Relaxed surfaces of Pt3CaO6 (Cmmm)

Miller indices refer to the conventional cell with roughly a = 7.2 Å, b = 10.3 Å, c = 3.2 Å. A slab's termination, or an adsorbate's site, needn't be the most stable one. Unless it was free, the lattice is the bulk crystal's, which may come from another functional.

A (021) slab (4 Ca, 24 O and 12 Pt atoms), relaxed in r2SCAN:
40
Lattice="7.0281 0 0 -3.311 6.1994 0 0 0 24.6173" pbc="T T F"
O -0.148 1.822 7.598
O 2.04 5.472 7.598
O 3.99 1.822 7.758
Ca 2.022 3.002 8.062
Pt -1.519 2.959 8.308
Pt 0.391 6.145 8.308
Pt -3.287 6.185 8.257
O 0.091 4.159 8.685
O 1.8 0.665 8.935
O 3.978 4.298 8.935
O 3.813 0.166 10.349
O 5.367 2.758 10.349
O 2.352 2.804 10.395
Pt 2.034 0.887 10.94
Ca 0.422 3.961 10.923
Pt 3.893 3.987 10.94
Pt 5.56 0.88 10.952
O -1.565 5.153 11.431
O 0.259 1.581 11.639
O 2.445 5.226 11.639
O 2.322 1.086 12.978
O 3.853 3.64 12.978
O 0.835 3.713 13.187
Pt 0.546 1.78 13.677
Pt 4.048 1.787 13.665
Ca -1.152 4.905 13.694
Pt 2.405 4.879 13.677
O -3.083 6.063 14.222
O -1.232 2.5 14.269
O 0.931 6.108 14.269
O 0.781 2.002 15.682
O 2.319 4.568 15.682
O -0.822 4.707 15.932
Pt -1.122 2.721 16.31
Pt 0.789 5.907 16.31
Pt 2.557 2.681 16.36
Ca -2.753 5.865 16.555
O 5.618 0.845 16.859
O 2.729 0.844 17.019
O 4.258 3.395 17.019

A (001) slab (4 Ca, 24 O and 12 Pt atoms), relaxed in r2SCAN with the first 20 atoms held:
40
Lattice="6.243 0 0 -2.0583 5.8939 0 0 0 26.3178" pbc="T T F"
Pt 3.121 0 10.738
O 3.441 1.989 10.738
Pt -1.029 2.947 10.738
O 0.743 3.905 10.738
Pt 0 0 12.352
O 1.942 0.447 12.352
O -0.219 1.981 12.352
Ca 2.092 2.947 12.352
O 4.403 3.913 12.352
O 2.243 5.447 12.352
Pt 3.121 0 13.966
O 3.441 1.989 13.966
Pt -1.029 2.947 13.966
O 0.743 3.905 13.966
Pt 0 0 15.58
O 1.942 0.447 15.58
O -0.219 1.981 15.58
Ca 2.092 2.947 15.58
O 4.403 3.913 15.58
O 2.243 5.447 15.58
O 3.6 1.877 7.316
O 0.585 4.017 7.316
Pt 3.121 0 7.386
Pt -1.029 2.947 7.386
Ca 2.092 2.947 8.899
Pt 0 0 9.344
O 1.911 0.479 9.253
O -0.178 1.962 9.253
O 4.363 3.932 9.253
O 2.273 5.415 9.253
Pt 3.121 0 17.218
O 3.429 1.998 17.25
Pt -1.029 2.947 17.218
O 0.756 3.896 17.25
Pt 0 0 18.492
O 1.888 0.411 18.695
O -0.235 1.918 18.695
O 4.419 3.976 18.695
O 2.297 5.483 18.695
Ca 2.092 2.947 18.877
